Relaxed surfaces of AlVO4 (P3121)

Miller indices refer to the conventional cell with roughly a = 5.3 Å, c = 11.7 Å. A slab's termination, or an adsorbate's site, needn't be the most stable one. Unless it was free, the lattice is the bulk crystal's, which may come from another functional.

A (01-12) slab (18 Al, 72 O and 18 V atoms), relaxed in r2SCAN+U with the first 44 atoms held:
108
Lattice="10.5438 0 0 0 14.7335 0 0 0 26.0434" pbc="T T F"
O 1.479 1.762 9.569
O 6.751 1.762 9.569
O 4.101 9.117 9.618
O 9.373 9.117 9.618
O 4.115 4.093 10.401
O 9.387 4.093 10.401
O 1.465 11.471 10.352
O 6.737 11.471 10.352
Al 1.41 1.514 11.304
Al 6.682 1.514 11.304
V 4.046 8.881 11.305
V 9.318 8.881 11.305
O 0.808 5.702 11.513
O 6.079 5.702 11.513
O 3.464 13.117 11.51
O 8.736 13.117 11.51
O 2.999 7.579 11.643
O 8.271 7.579 11.643
O 0.329 0.179 11.664
O 5.601 0.179 11.664
V 5.087 4.342 11.776
V 10.359 4.342 11.776
Al 2.452 11.709 11.776
Al 7.724 11.709 11.776
O 2.999 1.105 11.91
O 8.271 1.105 11.91
O 0.329 8.504 11.888
O 5.601 8.504 11.888
O 0.808 2.982 12.04
O 6.079 2.982 12.04
O 3.464 10.3 12.042
O 8.736 10.3 12.042
Al 1.41 7.17 12.248
Al 6.682 7.17 12.248
V 4.046 14.537 12.248
V 9.318 14.537 12.248
O 4.115 4.591 13.152
O 9.387 4.591 13.152
O 1.465 11.947 13.201
O 6.737 11.947 13.201
O 4.101 14.3 13.935
O 9.373 14.3 13.935
O 1.479 6.922 13.984
O 6.751 6.922 13.984
O 1.435 6.335 6.234
O 6.697 6.372 6.256
O 2.789 0.225 7.311
O 8.06 0.224 7.312
V 1.618 6.019 7.777
V 6.891 6.031 7.793
O 0.809 10.355 7.929
O 6.087 10.35 7.93
O 3.66 2.811 8.029
O 8.928 2.812 8.027
O 3.288 5.688 8.125
O 8.563 5.69 8.123
O 0.647 4.657 8.239
O 5.919 4.666 8.243
O 2.8 12.357 8.192
O 8.073 12.357 8.193
O 5.405 13.047 8.333
O 0.134 13.051 8.335
Al 3.812 13.806 8.252
Al 9.083 13.807 8.253
V 2.864 1.425 8.565
V 8.135 1.426 8.565
Al 0.232 8.895 8.633
Al 5.511 8.893 8.644
Al 4.266 4.363 8.652
Al 9.538 4.362 8.652
O 1.092 7.484 8.704
O 6.378 7.487 8.742
V 1.276 11.834 8.69
V 6.549 11.832 8.689
O 3.894 0.374 9.474
O 9.166 0.376 9.473
O 3.894 8.31 14.079
O 9.166 8.308 14.079
O 1.097 1.199 14.835
O 6.378 1.197 14.808
Al 4.266 4.321 14.9
Al 9.538 4.321 14.9
V 1.276 11.584 14.863
V 6.549 11.585 14.863
Al 0.234 14.523 14.916
Al 5.511 14.525 14.909
V 2.864 7.258 14.987
V 8.135 7.258 14.988
O 0.133 10.368 15.218
O 5.404 10.371 15.22
O 0.646 4.023 15.313
O 5.919 4.018 15.308
Al 3.812 9.612 15.3
Al 9.083 9.611 15.3
O 3.289 2.995 15.428
O 8.563 2.993 15.43
O 2.8 11.061 15.361
O 8.073 11.06 15.36
O 3.66 5.873 15.524
O 8.929 5.871 15.525
O 0.812 13.064 15.623
O 6.088 13.068 15.622
V 1.618 2.66 15.77
V 6.891 2.653 15.758
O 2.789 8.459 16.241
O 8.06 8.459 16.241
O 1.432 2.335 17.311
O 6.695 2.31 17.295

A (01-12) slab (18 Al, 72 O and 18 V atoms), relaxed in r2SCAN+U with the first 32 atoms held:
108
Lattice="10.5438 0 0 0 14.7335 0 0 0 26.0434" pbc="T T F"
O 1.435 6.335 6.233
O 6.697 6.372 6.255
O 2.789 0.225 7.311
O 8.06 0.224 7.311
V 1.618 6.019 7.777
V 6.891 6.031 7.792
O 0.809 10.355 7.928
O 6.087 10.35 7.93
O 3.66 2.811 8.028
O 8.928 2.812 8.026
O 3.288 5.688 8.124
O 8.563 5.69 8.122
O 0.647 4.657 8.238
O 5.919 4.666 8.242
O 2.8 12.357 8.191
O 8.073 12.357 8.192
O 5.405 13.047 8.332
O 0.134 13.051 8.335
Al 3.812 13.806 8.251
Al 9.083 13.807 8.252
V 2.864 1.425 8.565
V 8.135 1.426 8.564
Al 0.232 8.895 8.632
Al 5.511 8.893 8.643
Al 4.266 4.363 8.652
Al 9.538 4.362 8.651
O 1.092 7.484 8.703
O 6.378 7.487 8.741
V 1.276 11.834 8.689
V 6.549 11.832 8.689
O 3.894 0.374 9.473
O 9.166 0.376 9.473
O 1.494 1.665 9.577
O 6.764 1.663 9.576
O 4.076 9.13 9.567
O 9.346 9.131 9.565
O 4.088 4.202 10.413
O 9.363 4.2 10.413
O 1.296 11.561 10.366
O 6.567 11.559 10.366
Al 1.31 1.542 11.322
Al 6.581 1.54 11.321
V 4.001 8.893 11.288
V 9.274 8.894 11.285
O 2.966 7.59 11.577
O 8.239 7.593 11.577
O 0.35 8.599 11.73
O 5.621 8.601 11.735
O 3.271 13.143 11.68
O 8.545 13.145 11.674
O 0.273 0.172 11.784
O 5.544 0.17 11.783
V 4.984 4.379 11.838
V 10.256 4.378 11.841
O 0.693 5.782 11.782
O 5.963 5.784 11.779
Al 2.287 11.702 11.807
Al 7.561 11.704 11.805
O 3.354 10.333 11.948
O 8.629 10.335 11.946
O 2.892 1.147 12.025
O 8.164 1.148 12.023
O 0.708 3 12.015
O 5.981 3.001 12.009
Al 1.379 7.273 12.314
Al 6.651 7.274 12.312
V 3.943 14.594 12.292
V 9.215 14.595 12.29
O 3.933 4.478 13.163
O 9.203 4.481 13.164
O 1.197 11.768 13.198
O 6.473 11.771 13.197
O 6.919 7.342 14.05
O 4.1 14.389 14.011
O 9.368 14.386 14.009
O 1.651 7.347 14.051
O 4.112 8.557 14.082
O 9.382 8.551 14.083
O 1.15 1.343 14.743
O 6.432 1.344 14.715
Al 0.309 14.65 14.839
Al 5.588 14.653 14.834
Al 4.21 4.411 14.923
Al 9.481 4.409 14.925
V 1.374 11.673 14.886
V 6.65 11.676 14.886
V 3.072 7.518 15
V 8.339 7.513 15
O 0.623 4.132 15.188
O 5.896 4.129 15.187
O 2.993 11.258 15.17
O 8.268 11.255 15.17
Al 4.014 9.835 15.343
Al 9.285 9.829 15.343
O 9.041 6.047 15.447
O 3.777 6.051 15.441
O 0.988 13.227 15.525
O 6.268 13.232 15.525
O 3.246 3.174 15.64
O 8.518 3.168 15.638
O 0.341 10.496 15.556
O 5.613 10.503 15.555
V 6.828 2.775 15.747
V 1.555 2.782 15.759
O 3.039 8.671 16.291
O 8.305 8.667 16.29
O 6.443 2.4 17.24
O 1.178 2.427 17.258

A (01-12) slab with H2O added as an adsorbate (18 Al, 2 H, 73 O and 18 V atoms), relaxed in r2SCAN+U with the first 32 atoms held:
111
Lattice="10.5438 0 0 0 14.7335 0 0 0 26.0434" pbc="T T F"
O 1.435 6.335 6.233
O 6.697 6.372 6.255
O 2.789 0.225 7.311
O 8.06 0.224 7.311
V 1.618 6.019 7.777
V 6.891 6.031 7.792
O 0.809 10.355 7.928
O 6.087 10.35 7.93
O 3.66 2.811 8.028
O 8.928 2.812 8.026
O 3.288 5.688 8.124
O 8.563 5.69 8.122
O 0.647 4.657 8.238
O 5.919 4.666 8.242
O 2.8 12.357 8.191
O 8.073 12.357 8.192
O 5.405 13.047 8.332
O 0.134 13.051 8.335
Al 3.812 13.806 8.251
Al 9.083 13.807 8.252
V 2.864 1.425 8.565
V 8.135 1.426 8.564
Al 0.232 8.895 8.632
Al 5.511 8.893 8.643
Al 4.266 4.363 8.652
Al 9.538 4.362 8.651
O 1.092 7.484 8.703
O 6.378 7.487 8.741
V 1.276 11.834 8.689
V 6.549 11.832 8.689
O 3.894 0.374 9.473
O 9.166 0.376 9.473
O 1.491 1.664 9.577
O 6.766 1.672 9.573
O 4.075 9.132 9.566
O 9.357 9.128 9.584
O 4.093 4.196 10.417
O 9.37 4.201 10.415
O 1.303 11.556 10.366
O 6.568 11.558 10.365
Al 1.327 1.531 11.323
Al 6.577 1.521 11.317
V 3.996 8.892 11.284
V 9.263 8.897 11.304
O 2.962 7.588 11.574
O 8.225 7.594 11.591
O 5.534 0.162 11.739
O 5.612 8.595 11.742
O 3.266 13.137 11.716
O 8.549 13.143 11.661
O 0.277 0.175 11.803
V 10.276 4.376 11.832
O 0.713 5.778 11.769
O 5.936 5.773 11.825
O 0.334 8.594 11.77
Al 2.286 11.701 11.815
Al 7.543 11.717 11.82
V 4.974 4.354 11.851
O 2.901 1.152 12.028
O 8.17 1.155 12.011
O 0.723 2.998 12.014
O 5.989 2.994 12.008
O 3.345 10.319 11.962
O 8.609 10.336 11.956
Al 1.383 7.271 12.318
Al 6.639 7.27 12.326
V 3.959 14.595 12.315
V 9.208 14.594 12.284
O 3.91 4.398 13.179
O 9.238 4.498 13.171
O 1.17 11.733 13.192
O 6.454 11.807 13.202
O 4.105 14.444 14.014
O 9.354 14.378 14.005
O 1.667 7.299 14.058
O 6.914 7.329 14.066
O 4.132 8.483 14.098
O 9.349 8.582 14.106
O 6.49 1.291 14.688
O 1.111 1.343 14.777
Al 0.305 14.619 14.809
Al 4.199 4.325 14.925
Al 9.501 4.443 14.921
V 1.346 11.642 14.879
V 6.592 11.738 14.9
V 3.09 7.448 15.01
V 8.328 7.529 15.017
Al 5.385 0.046 15.16
O 5.891 4.02 15.18
O 2.949 11.18 15.162
O 8.214 11.307 15.21
O 0.638 4.14 15.252
Al 4.01 9.786 15.338
Al 9.211 9.874 15.36
O 3.762 5.955 15.461
O 9.045 6.059 15.467
O 5.571 10.523 15.544
O 1.011 13.219 15.504
O 6.19 13.263 15.55
O 8.553 3.15 15.587
O 0.282 10.506 15.57
V 6.889 2.696 15.674
O 3.273 3.043 15.681
V 1.525 2.757 15.79
O 3.048 8.603 16.294
O 8.255 8.681 16.303
H 3.925 1.491 16.351
O 4.552 0.771 16.621
H 5.294 1.336 17.084
O 6.48 2.251 17.196
O 1.162 2.391 17.289

A (01-12) slab with H2O added as an adsorbate (18 Al, 2 H, 73 O and 18 V atoms), relaxed in r2SCAN+U with the first 32 atoms held:
111
Lattice="10.5438 0 0 0 14.7335 0 0 0 26.0434" pbc="T T F"
O 1.435 6.335 6.233
O 6.697 6.372 6.255
O 2.789 0.225 7.311
O 8.06 0.224 7.311
V 1.618 6.019 7.777
V 6.891 6.031 7.792
O 0.809 10.355 7.928
O 6.087 10.35 7.93
O 3.66 2.811 8.028
O 8.928 2.812 8.026
O 3.288 5.688 8.124
O 8.563 5.69 8.122
O 0.647 4.657 8.238
O 5.919 4.666 8.242
O 2.8 12.357 8.191
O 8.073 12.357 8.192
O 5.405 13.047 8.332
O 0.134 13.051 8.335
Al 3.812 13.806 8.251
Al 9.083 13.807 8.252
V 2.864 1.425 8.565
V 8.135 1.426 8.564
Al 0.232 8.895 8.632
Al 5.511 8.893 8.643
Al 4.266 4.363 8.652
Al 9.538 4.362 8.651
O 1.092 7.484 8.703
O 6.378 7.487 8.741
V 1.276 11.834 8.689
V 6.549 11.832 8.689
O 3.894 0.374 9.473
O 9.166 0.376 9.473
O 1.488 1.664 9.571
O 6.763 1.662 9.576
O 9.335 9.116 9.553
O 4.1 9.151 9.59
O 4.096 4.193 10.411
O 9.358 4.179 10.416
O 1.288 11.566 10.366
O 6.577 11.567 10.365
Al 1.316 1.54 11.312
Al 6.586 1.535 11.32
V 3.987 8.901 11.31
V 9.258 8.884 11.276
O 2.953 7.589 11.531
O 8.21 7.597 11.59
O 0.7 5.766 11.728
O 0.329 8.577 11.718
O 3.268 13.149 11.662
O 8.557 13.148 11.69
O 0.282 0.181 11.801
O 5.548 0.167 11.786
V 4.989 4.371 11.838
V 10.27 4.369 11.831
O 5.957 5.784 11.805
O 5.595 8.611 11.796
Al 2.274 11.712 11.811
Al 7.57 11.705 11.806
O 8.635 10.334 11.94
O 8.171 1.149 12.023
O 2.893 1.15 12.026
O 0.734 3.002 12.014
O 5.993 2.998 12.01
O 3.329 10.34 11.956
Al 1.382 7.258 12.283
Al 6.629 7.283 12.344
V 3.942 14.592 12.283
V 9.222 14.6 12.304
O 3.923 4.438 13.152
O 9.263 4.472 13.196
O 1.193 11.801 13.205
O 6.47 11.781 13.183
O 1.618 7.265 14.005
O 4.084 14.38 14.003
O 9.371 14.409 14.026
O 6.895 7.371 14.081
O 3.908 8.547 14.114
O 9.376 8.545 14.11
O 6.431 1.301 14.708
Al 5.581 14.612 14.822
O 1.039 1.448 14.888
Al 4.224 4.43 14.903
V 1.379 11.705 14.895
V 6.63 11.651 14.873
Al 0.293 14.692 14.88
Al 9.448 4.417 14.958
V 8.317 7.53 15.029
V 2.924 7.471 15.125
O 5.895 4.078 15.167
O 8.251 11.241 15.166
O 2.983 11.268 15.183
O 0.579 4.276 15.437
O 3.85 6.081 15.394
Al 3.973 9.798 15.354
Al 9.291 9.835 15.359
O 8.968 6.038 15.48
O 5.592 10.466 15.5
O 6.236 13.198 15.537
O 1.019 13.278 15.527
O 8.523 3.125 15.629
O 0.332 10.536 15.565
V 6.828 2.73 15.734
O 3.2 3.256 15.664
V 1.532 2.859 15.888
H 1.076 5.821 16.209
O 8.302 8.683 16.317
O 3.084 8.697 16.398
O 1.404 6.701 16.508
O 6.438 2.361 17.228
O 1.282 2.508 17.412
H 1.72 6.605 17.412

A (01-12) slab with H2O added as an adsorbate (18 Al, 2 H, 73 O and 18 V atoms), relaxed in r2SCAN+U with the first 32 atoms held:
111
Lattice="10.5438 0 0 0 14.7335 0 0 0 26.0434" pbc="T T F"
O 1.435 6.335 6.233
O 6.697 6.372 6.255
O 2.789 0.225 7.311
O 8.06 0.224 7.311
V 1.618 6.019 7.777
V 6.891 6.031 7.792
O 0.809 10.355 7.928
O 6.087 10.35 7.93
O 3.66 2.811 8.028
O 8.928 2.812 8.026
O 3.288 5.688 8.124
O 8.563 5.69 8.122
O 0.647 4.657 8.238
O 5.919 4.666 8.242
O 2.8 12.357 8.191
O 8.073 12.357 8.192
O 5.405 13.047 8.332
O 0.134 13.051 8.335
Al 3.812 13.806 8.251
Al 9.083 13.807 8.252
V 2.864 1.425 8.565
V 8.135 1.426 8.564
Al 0.232 8.895 8.632
Al 5.511 8.893 8.643
Al 4.266 4.363 8.652
Al 9.538 4.362 8.651
O 1.092 7.484 8.703
O 6.378 7.487 8.741
V 1.276 11.834 8.689
V 6.549 11.832 8.689
O 3.894 0.374 9.473
O 9.166 0.376 9.473
O 1.499 1.663 9.589
O 6.762 1.664 9.575
O 4.063 9.12 9.55
O 9.348 9.128 9.568
O 4.101 4.193 10.411
O 9.375 4.205 10.421
O 1.305 11.57 10.367
O 6.567 11.552 10.362
Al 1.335 1.526 11.335
Al 6.555 1.511 11.316
V 3.985 8.886 11.27
V 9.264 8.895 11.287
O 2.954 7.582 11.572
O 8.228 7.592 11.581
O 8.55 13.139 11.645
O 5.606 8.593 11.718
O 0.266 0.18 11.806
O 5.519 0.165 11.786
V 4.988 4.362 11.837
O 0.693 5.773 11.816
O 5.962 5.77 11.805
O 0.336 8.595 11.75
Al 2.28 11.702 11.824
Al 7.547 11.71 11.811
O 3.259 13.138 11.778
V 10.265 4.365 11.852
O 3.338 10.317 11.937
O 8.619 10.333 11.946
O 8.147 1.147 12.02
O 0.726 2.999 12.015
O 5.986 2.989 12.021
O 2.894 1.144 12.066
Al 1.375 7.278 12.324
Al 6.639 7.279 12.307
V 9.196 14.591 12.278
V 3.952 14.592 12.389
O 3.909 4.454 13.148
O 9.223 4.443 13.198
O 1.152 11.705 13.192
O 6.458 11.777 13.184
O 6.898 7.347 14.049
O 9.343 14.372 13.997
O 1.659 7.342 14.064
O 4.122 8.546 14.086
O 9.363 8.546 14.106
O 4.085 14.444 14.085
O 1.101 1.339 14.751
Al 0.306 14.61 14.781
O 6.35 1.308 14.886
Al 4.138 4.396 14.894
V 1.345 11.634 14.878
V 6.631 11.729 14.881
Al 9.437 4.411 14.953
V 3.087 7.515 15.003
V 8.309 7.521 15.01
O 2.964 11.222 15.149
O 5.832 4.046 15.194
O 8.259 11.292 15.173
Al 4.03 9.838 15.345
Al 9.235 9.853 15.349
O 0.523 4.066 15.395
O 3.785 6.032 15.442
Al 5.266 14.724 15.368
O 8.972 6.029 15.477
O 0.992 13.21 15.493
O 6.258 13.257 15.498
O 8.403 3.146 15.608
O 3.201 3.155 15.635
O 0.31 10.476 15.579
O 5.599 10.536 15.559
V 6.759 2.728 15.744
V 1.527 2.715 15.819
O 3.058 8.658 16.295
O 8.251 8.677 16.29
O 4.634 0.401 16.922
H 3.733 0.678 17.095
O 1.279 2.237 17.316
H 5.63 1.654 17.432
O 6.35 2.358 17.38

A (01-12) slab with NH3 added as an adsorbate (18 Al, 3 H, 1 N, 72 O and 18 V atoms), relaxed in r2SCAN+U with the first 32 atoms held:
112
Lattice="10.5438 0 0 0 14.7335 0 0 0 26.0434" pbc="T T F"
O 1.435 6.335 6.233
O 6.697 6.372 6.255
O 2.789 0.225 7.311
O 8.06 0.224 7.311
V 1.618 6.019 7.777
V 6.891 6.031 7.792
O 0.809 10.355 7.928
O 6.087 10.35 7.93
O 3.66 2.811 8.028
O 8.928 2.812 8.026
O 3.288 5.688 8.124
O 8.563 5.69 8.122
O 0.647 4.657 8.238
O 5.919 4.666 8.242
O 2.8 12.357 8.191
O 8.073 12.357 8.192
O 5.405 13.047 8.332
O 0.134 13.051 8.335
Al 3.812 13.806 8.251
Al 9.083 13.807 8.252
V 2.864 1.425 8.565
V 8.135 1.426 8.564
Al 0.232 8.895 8.632
Al 5.511 8.893 8.643
Al 4.266 4.363 8.652
Al 9.538 4.362 8.651
O 1.092 7.484 8.703
O 6.378 7.487 8.741
V 1.276 11.834 8.689
V 6.549 11.832 8.689
O 3.894 0.374 9.473
O 9.166 0.376 9.473
O 1.491 1.669 9.573
O 6.764 1.664 9.576
O 4.112 9.139 9.613
O 9.346 9.119 9.569
O 4.096 4.195 10.411
O 9.365 4.196 10.415
O 1.292 11.566 10.367
O 6.576 11.562 10.364
Al 1.316 1.549 11.316
Al 6.586 1.538 11.32
V 3.995 8.898 11.336
V 9.267 8.886 11.291
O 2.953 7.593 11.569
O 8.217 7.598 11.598
O 0.336 8.581 11.741
O 8.564 13.149 11.665
O 3.266 13.155 11.67
O 0.285 0.182 11.791
O 5.549 0.171 11.786
V 4.987 4.372 11.838
V 10.263 4.379 11.838
O 0.696 5.778 11.769
O 5.96 5.782 11.803
O 5.604 8.607 11.824
Al 2.28 11.714 11.811
Al 7.575 11.71 11.798
O 8.637 10.339 11.948
O 8.171 1.15 12.021
O 2.898 1.161 12.021
O 0.721 3.007 12.017
O 5.99 2.999 12.01
O 3.34 10.347 11.963
Al 1.385 7.267 12.332
V 3.943 14.601 12.284
V 9.225 14.599 12.288
Al 6.637 7.274 12.352
O 3.921 4.445 13.151
O 9.223 4.477 13.179
O 1.195 11.796 13.204
O 6.477 11.805 13.176
O 4.088 14.397 14.006
O 9.373 14.392 14.009
O 1.605 7.288 14.06
O 6.923 7.332 14.093
O 3.907 8.549 14.126
O 9.37 8.559 14.078
O 6.437 1.324 14.719
O 1.114 1.372 14.803
Al 5.583 14.636 14.823
Al 0.308 14.651 14.848
Al 4.22 4.421 14.901
Al 9.464 4.409 14.934
V 1.386 11.683 14.893
V 6.643 11.678 14.863
V 8.352 7.523 15.018
O 5.899 4.102 15.164
V 2.928 7.467 15.17
O 2.997 11.277 15.175
O 8.267 11.265 15.152
O 0.6 4.176 15.314
Al 3.997 9.807 15.344
Al 9.29 9.854 15.325
O 3.839 6.065 15.414
O 9.071 6.058 15.47
O 5.615 10.488 15.487
O 0.998 13.241 15.541
O 6.244 13.22 15.531
O 0.351 10.492 15.557
V 6.825 2.756 15.745
O 3.227 3.218 15.651
O 8.516 3.162 15.652
V 1.553 2.795 15.814
O 8.353 8.679 16.309
H 1.096 5.837 16.36
O 3.138 8.732 16.424
N 1.525 6.706 16.68
H 0.789 7.37 16.887
O 6.423 2.395 17.238
O 1.243 2.444 17.33
H 2.029 6.531 17.542

A (01-12) slab with NH3 added as an adsorbate (18 Al, 3 H, 1 N, 72 O and 18 V atoms), relaxed in r2SCAN+U with the first 32 atoms held:
112
Lattice="10.5438 0 0 0 14.7335 0 0 0 26.0434" pbc="T T F"
O 1.435 6.335 6.233
O 6.697 6.372 6.255
O 2.789 0.225 7.311
O 8.06 0.224 7.311
V 1.618 6.019 7.777
V 6.891 6.031 7.792
O 0.809 10.355 7.928
O 6.087 10.35 7.93
O 3.66 2.811 8.028
O 8.928 2.812 8.026
O 3.288 5.688 8.124
O 8.563 5.69 8.122
O 0.647 4.657 8.238
O 5.919 4.666 8.242
O 2.8 12.357 8.191
O 8.073 12.357 8.192
O 5.405 13.047 8.332
O 0.134 13.051 8.335
Al 3.812 13.806 8.251
Al 9.083 13.807 8.252
V 2.864 1.425 8.565
V 8.135 1.426 8.564
Al 0.232 8.895 8.632
Al 5.511 8.893 8.643
Al 4.266 4.363 8.652
Al 9.538 4.362 8.651
O 1.092 7.484 8.703
O 6.378 7.487 8.741
V 1.276 11.834 8.689
V 6.549 11.832 8.689
O 3.894 0.374 9.473
O 9.166 0.376 9.473
O 1.497 1.665 9.584
O 6.766 1.671 9.574
O 4.075 9.13 9.566
O 9.352 9.133 9.575
O 4.094 4.2 10.415
O 9.373 4.197 10.415
O 1.297 11.555 10.366
O 6.567 11.556 10.365
Al 1.334 1.532 11.33
Al 6.573 1.526 11.319
V 3.999 8.89 11.285
V 9.269 8.901 11.295
O 2.965 7.587 11.575
O 8.235 7.597 11.584
O 5.617 8.597 11.737
O 3.278 13.135 11.681
O 8.545 13.145 11.662
O 0.276 0.176 11.8
O 5.538 0.163 11.751
V 4.984 4.366 11.843
V 10.274 4.373 11.835
O 0.707 5.778 11.773
O 5.957 5.777 11.8
O 0.343 8.6 11.751
Al 2.296 11.704 11.802
Al 7.545 11.714 11.815
O 2.902 1.14 12.043
O 8.167 1.157 12.015
O 0.724 2.997 12.018
O 5.985 2.996 12.01
O 3.349 10.321 11.957
O 8.617 10.34 11.954
Al 1.38 7.273 12.311
Al 6.648 7.273 12.317
V 3.962 14.581 12.317
V 9.206 14.597 12.28
O 3.923 4.444 13.169
O 9.228 4.49 13.167
O 1.195 11.755 13.193
O 6.452 11.793 13.197
O 4.097 14.382 14.015
O 9.36 14.381 14
O 1.655 7.319 14.053
O 6.919 7.34 14.058
O 4.119 8.512 14.087
O 9.37 8.565 14.096
O 1.143 1.348 14.734
O 6.387 1.303 14.766
Al 0.321 14.635 14.779
Al 4.208 4.37 14.918
Al 9.468 4.414 14.924
V 1.362 11.664 14.879
V 6.61 11.715 14.891
V 3.076 7.48 15.003
V 8.336 7.521 15.009
Al 5.357 0.001 15.188
O 5.889 4.074 15.205
O 2.969 11.219 15.179
O 8.236 11.289 15.186
O 0.607 4.13 15.263
Al 4.014 9.806 15.334
Al 9.239 9.861 15.341
O 3.761 5.999 15.456
O 9.028 6.044 15.461
O 1.02 13.242 15.508
O 3.252 3.107 15.646
O 8.527 3.126 15.588
O 0.304 10.517 15.559
O 5.587 10.508 15.551
O 6.21 13.232 15.554
V 6.842 2.72 15.729
V 1.535 2.763 15.763
O 3.041 8.636 16.289
O 8.282 8.678 16.294
H 3.835 1.376 16.539
N 4.425 0.571 16.786
O 1.22 2.334 17.263
O 6.482 2.348 17.255
H 3.849 14.636 17.287
H 5.122 0.982 17.423
